Relaxed structures: R-3m RbSmS2(10-14) on R-3m CdCN2(01-12)

3 cells of RbSmS2(10-14) on 6 of CdCN2(01-12), with [20-2-1] along [4-1-3-1]; the film is strained by +3.4% and −3.3% in the plane and +0.3% along its normal. The learned potential PET-MAD placed the film on the substrate, for up to three pairs of terminations. DFT then relaxed up to 6 Å on each side of the interface, with the rest of the substrate held and the rest of the film rigid, and the same atoms of each slab alone.

The interface (42 C, 42 Cd, 84 N, 18 Rb, 36 S and 18 Sm atoms), relaxed in r2SCAN+rVV10:
240
Lattice="7.0657 5.2726 0 -7.0657 10.5452 0 0 0 50.4" pbc="T T F"
N 1.77 1.879 7.494
N -1.763 7.151 7.494
N 1.77 7.151 7.494
N 5.303 7.151 7.494
N -1.763 12.424 7.494
N 1.77 12.424 7.494
C -1.764 5.977 7.806
C 1.769 5.977 7.806
C 5.302 5.977 7.806
C -5.296 11.249 7.806
C -1.764 11.249 7.806
C 1.769 11.249 7.806
Cd 0.003 3.27 7.893
Cd 3.536 3.27 7.893
Cd -3.53 8.543 7.893
Cd 0.003 8.543 7.893
Cd 3.536 8.543 7.893
Cd 0.003 13.815 7.893
N -1.764 4.783 8.143
N 1.769 4.783 8.143
N 5.302 4.783 8.143
N -5.297 10.055 8.143
N -1.764 10.055 8.143
N 1.769 10.055 8.143
N -0.001 3.132 10.245
N 3.532 3.132 10.245
N -3.534 8.405 10.245
N -0.001 8.405 10.245
N 3.532 8.405 10.245
N -0.001 13.677 10.245
Cd -1.768 4.621 10.582
Cd 1.765 4.621 10.582
Cd 5.298 4.621 10.582
Cd -5.3 9.894 10.582
Cd -1.768 9.894 10.582
Cd 1.765 9.894 10.582
C 0 1.978 10.653
C -3.533 7.251 10.653
C 0 7.251 10.653
C 3.533 7.251 10.653
C -3.533 12.524 10.653
C 0 12.524 10.653
N 0.001 0.822 11.06
N -3.532 6.094 11.06
N 0.001 6.095 11.06
N 3.534 6.095 11.06
N -3.532 11.367 11.06
N 0.001 11.367 11.06
N -1.766 4.309 12.942
N 1.766 4.309 12.942
N 5.299 4.309 12.942
N -5.299 9.581 12.942
N -1.766 9.581 12.942
N 1.766 9.581 12.942
Cd 0 0.538 13.418
C -1.766 3.175 13.418
C 1.766 3.175 13.418
Cd -3.533 5.811 13.418
Cd 0 5.811 13.418
Cd 3.533 5.811 13.418
C -5.299 8.447 13.418
C -1.766 8.447 13.418
C 1.766 8.447 13.418
Cd -3.533 11.083 13.418
Cd 0 11.083 13.418
C -1.766 13.72 13.418
N 1.766 2.04 13.894
N -1.766 7.313 13.894
N 1.766 7.313 13.894
N 5.299 7.313 13.894
N -1.766 12.585 13.894
N 1.766 12.585 13.894
N 0 0.22 15.764
N -3.533 5.492 15.764
N 0 5.492 15.764
N 3.533 5.492 15.764
N -3.533 10.765 15.764
N 0 10.765 15.764
Cd 1.766 1.722 16.24
C 0 4.358 16.24
C 3.533 4.358 16.24
Cd -1.766 6.994 16.24
Cd 1.766 6.994 16.24
Cd 5.299 6.994 16.24
C -3.533 9.631 16.24
C 0 9.631 16.24
C 3.533 9.631 16.24
Cd -1.766 12.267 16.24
Cd 1.766 12.267 16.24
C 0 14.903 16.24
N 0 3.224 16.715
N 3.533 3.224 16.715
N -3.533 8.496 16.715
N 0 8.496 16.715
N 3.533 8.496 16.715
N 0 13.769 16.715
N 1.766 1.403 18.585
N -1.766 6.676 18.585
N 1.766 6.676 18.585
N 5.299 6.676 18.585
N -1.766 11.948 18.585
N 1.766 11.948 18.585
Cd 0 2.905 19.061
Cd 3.533 2.905 19.061
C -1.766 5.542 19.061
C 1.766 5.542 19.061
C 5.299 5.542 19.061
Cd -3.533 8.178 19.061
Cd 0 8.178 19.061
Cd 3.533 8.178 19.061
C -5.299 10.814 19.061
C -1.766 10.814 19.061
C 1.766 10.814 19.061
Cd 0 13.451 19.061
N -1.766 4.407 19.537
N 1.766 4.407 19.537
N 5.299 4.407 19.537
N -5.299 9.68 19.537
N -1.766 9.68 19.537
N 1.766 9.68 19.537
N 0.043 2.669 21.414
N 3.487 2.683 21.408
N -0.013 7.792 21.426
N 3.585 7.804 21.428
N -3.551 7.935 21.409
N 0.01 13.149 21.428
C -3.517 6.754 21.735
C -0.011 1.495 21.767
Cd 1.731 9.347 21.819
Cd -5.309 9.404 21.835
C -3.545 12.06 21.798
Cd -1.709 4.119 21.878
Cd 5.25 4.1 21.914
Cd 1.787 4.159 21.879
Cd -1.738 9.349 21.917
C -0.018 12.007 21.886
C 0.05 6.684 21.956
C 3.509 6.725 22.004
N -0.058 0.325 22.119
N -3.489 5.574 22.059
N -3.511 10.902 22.179
N -0.046 10.872 22.352
N 0.097 5.575 22.49
N 3.443 5.64 22.597
N 1.905 9.175 24.074
N -1.727 14.32 24.226
N -1.706 3.931 24.282
N -1.823 9.129 24.268
N -5.298 9.39 24.327
Cd 0.053 0.201 24.441
N 1.79 1.871 24.381
Cd -3.586 5.426 24.352
C -5.305 8.145 24.472
Cd -3.553 10.79 24.52
C -1.626 2.744 24.589
N 1.759 12.227 24.607
C -1.953 7.964 24.669
C 1.405 8.223 24.684
C -1.807 13.213 24.727
Cd -0.013 10.679 24.774
C 1.891 2.98 24.852
N 5.504 6.841 24.908
Cd -0.084 5.366 25.029
Cd 3.635 5.613 24.988
N -2.051 6.817 25.079
N -1.883 12.087 25.249
N 1.958 4.131 25.345
N 0.852 7.361 25.321
S 0.651 10.569 27.304
S 3.081 6.943 27.414
Rb -5.52 8.717 27.532
Rb -0.826 1.714 27.744
Rb -3.204 5.401 27.657
Sm 0.332 7.799 27.685
S -1.706 14.302 27.673
Sm 2.676 4.247 27.832
Sm -1.967 11.523 27.758
S -0.108 4.992 27.873
S -4.693 11.958 27.898
S -2.342 8.659 27.953
S 0.384 7.831 30.478
S -1.98 11.404 30.546
S 2.649 4.293 30.574
Sm -0.034 5.011 30.737
Rb 3.555 7.615 30.668
Sm -2.344 8.564 30.704
Rb 1.193 11.17 30.684
Sm -4.719 11.999 30.733
Rb -1.193 14.7 30.798
S -2.717 5.711 30.938
S -5.06 9.19 30.937
S -0.35 2.182 30.962
S 0.005 5.066 33.539
S -2.35 8.581 33.539
S -4.705 12.096 33.539
Sm -0.297 2.164 33.764
Rb 3.233 4.803 33.764
Sm -2.652 5.679 33.764
Rb 0.878 8.318 33.764
Sm -5.008 9.194 33.764
Rb -1.477 11.833 33.764
S 4.108 8.054 33.99
S 1.752 11.569 33.99
S -0.603 15.084 33.99
S -0.309 2.195 36.587
S -2.664 5.71 36.587
S -5.02 9.225 36.587
Rb 0.563 5.447 36.812
Sm 4.098 8.081 36.812
Rb -1.792 8.962 36.812
Sm 1.743 11.595 36.812
Rb -4.147 12.477 36.812
Sm -0.612 15.111 36.812
S 3.793 5.183 37.038
S 1.438 8.698 37.038
S -0.918 12.213 37.038
S 4.154 8.08 39.566
S 1.799 11.595 39.566
S -0.556 15.11 39.566
Rb 0.277 2.602 39.809
Sm 3.866 5.281 39.795
Rb -2.079 6.117 39.809
Sm 1.511 8.796 39.795
Rb -4.434 9.632 39.809
Sm -0.844 12.312 39.795
S 1.159 5.968 39.928
S -1.196 9.483 39.928
S -3.551 12.998 39.928
S 3.815 5.241 42.534
Sm 1.099 5.907 42.546
S 1.46 8.756 42.534
Sm -1.256 9.422 42.546
S -0.896 12.271 42.534
Sm -3.611 12.937 42.546
S 0.906 3.205 42.977
S -1.449 6.72 42.977
Rb 4.691 8.566 42.987
S -3.804 10.235 42.977
Rb 2.336 12.081 42.987
Rb -0.019 15.596 42.987

The strained slab of R-3m RbSmS2(10-14) alone (18 Rb, 36 S and 18 Sm atoms), relaxed in r2SCAN+rVV10:
72
Lattice="7.0657 5.2726 0 -7.0657 10.5452 0 0 0 28.8" pbc="T T F"
Rb -0.752 1.796 6.588
Rb -3.108 5.312 6.592
S 3.082 7.204 6.641
Rb -5.463 8.827 6.595
S 0.726 10.719 6.642
S -1.629 14.234 6.641
Sm 2.838 4.467 7.038
S 0.09 5.115 7.043
Sm 0.482 7.982 7.038
S -2.265 8.63 7.043
Sm -1.873 11.497 7.038
S -4.621 12.145 7.043
S 2.772 4.402 9.712
S 0.417 7.917 9.712
S -1.938 11.432 9.712
Sm 0.03 5.058 9.836
Sm -2.325 8.573 9.836
Sm -4.681 12.088 9.836
Rb 3.619 7.743 9.857
Rb 1.263 11.257 9.858
Rb -1.092 14.774 9.857
S -0.291 2.247 10.057
S -2.646 5.762 10.057
S -5.002 9.277 10.057
S 0.087 5.15 12.664
S -2.268 8.665 12.664
S -4.623 12.181 12.664
Sm -0.215 2.248 12.89
Rb 3.315 4.887 12.89
Sm -2.571 5.763 12.89
Rb 0.96 8.402 12.89
Sm -4.926 9.278 12.89
Rb -1.395 11.918 12.89
S 4.19 8.139 13.115
S 1.834 11.654 13.115
S -0.521 15.169 13.115
S -0.227 2.279 15.712
S -2.583 5.794 15.712
S -4.938 9.309 15.712
Rb 0.645 5.531 15.938
Sm 4.18 8.165 15.938
Rb -1.71 9.046 15.938
Sm 1.825 11.68 15.938
Rb -4.065 12.561 15.938
Sm -0.53 15.195 15.938
S 3.875 5.268 16.163
S 1.52 8.783 16.163
S -0.836 12.298 16.163
S 4.236 8.165 18.692
S 1.881 11.68 18.692
S -0.474 15.195 18.692
Rb 0.359 2.686 18.935
Sm 3.948 5.366 18.921
Rb -1.997 6.202 18.935
Sm 1.593 8.881 18.921
Rb -4.352 9.716 18.935
Sm -0.762 12.396 18.921
S 1.241 6.053 19.053
S -1.114 9.568 19.053
S -3.469 13.083 19.053
S 3.897 5.325 21.659
Sm 1.181 5.991 21.672
S 1.542 8.84 21.659
Sm -1.174 9.506 21.672
S -0.814 12.355 21.659
Sm -3.529 13.021 21.672
S 0.988 3.289 22.103
S -1.367 6.804 22.103
Rb 4.773 8.65 22.113
S -3.722 10.319 22.103
Rb 2.418 12.165 22.113
Rb 0.063 15.681 22.113
